Relaxed surfaces of Bi4Sr9Ba3Br12 (Pmmm)

Miller indices refer to the conventional cell with roughly a = 9.2 Å, b = 18.5 Å, c = 6.7 Å. A slab's termination, or an adsorbate's site, needn't be the most stable one. Unless it was free, the lattice is the bulk crystal's, which may come from another functional.

A (110) slab (6 Ba, 8 Bi, 24 Br and 18 Sr atoms), relaxed in r2SCAN with the first 32 atoms held:
56
Lattice="6.6846 0 0 0 20.6342 0 0 0 34.3622" pbc="T T F"
Br 3.342 7.119 13.034
Br 3.342 17.559 13.038
Sr 0 7.201 13.054
Sr 0 17.545 13.052
Br 0 0 14.091
Ba 3.342 10.25 14.124
Bi 0 10.299 14.099
Br 3.342 3.138 15.025
Sr 0 3.105 15.103
Sr 0 13.404 15.123
Br 3.342 13.384 15.125
Br 0 6.191 16.154
Bi 0 16.508 16.154
Ba 3.342 16.508 16.154
Sr 0 9.277 17.205
Sr 0 19.611 17.185
Br 3.342 19.631 17.182
Br 3.342 9.244 17.283
Bi 0 2.082 18.208
Ba 3.342 2.132 18.183
Br 0 12.381 18.217
Sr 0 5.18 19.253
Br 3.342 5.262 19.274
Sr 0 15.471 19.255
Br 3.342 15.457 19.27
Bi 0 8.254 20.281
Sr 3.342 8.254 20.281
Br 0 18.571 20.281
Sr 0 1.038 21.306
Br 3.342 1.052 21.292
Br 3.342 11.246 21.288
Sr 0 11.328 21.308
Br 0 2.498 8.136
Sr 0 5.349 9.07
Br 3.342 5.373 9.118
Br 0 8.351 10.129
Sr 0 1.309 10.834
Br 3.342 1.157 11.01
Br 3.342 11.402 11.031
Sr 0 11.373 11.105
Sr 3.342 4.141 11.958
Bi 0 4.179 12.067
Br 0 14.459 12.15
Br 0 4.046 22.225
Ba 3.342 14.415 22.334
Bi 0 14.377 22.453
Sr 0 17.59 23.209
Sr 0 6.918 23.338
Br 3.342 7.244 23.262
Br 3.342 17.48 23.47
Ba 3.342 0.019 24.389
Bi 0 20.596 24.472
Sr 0 3.154 25.315
Br 3.342 3.067 25.561
Ba 3.342 6.221 26.433
Bi 0 6.206 26.468
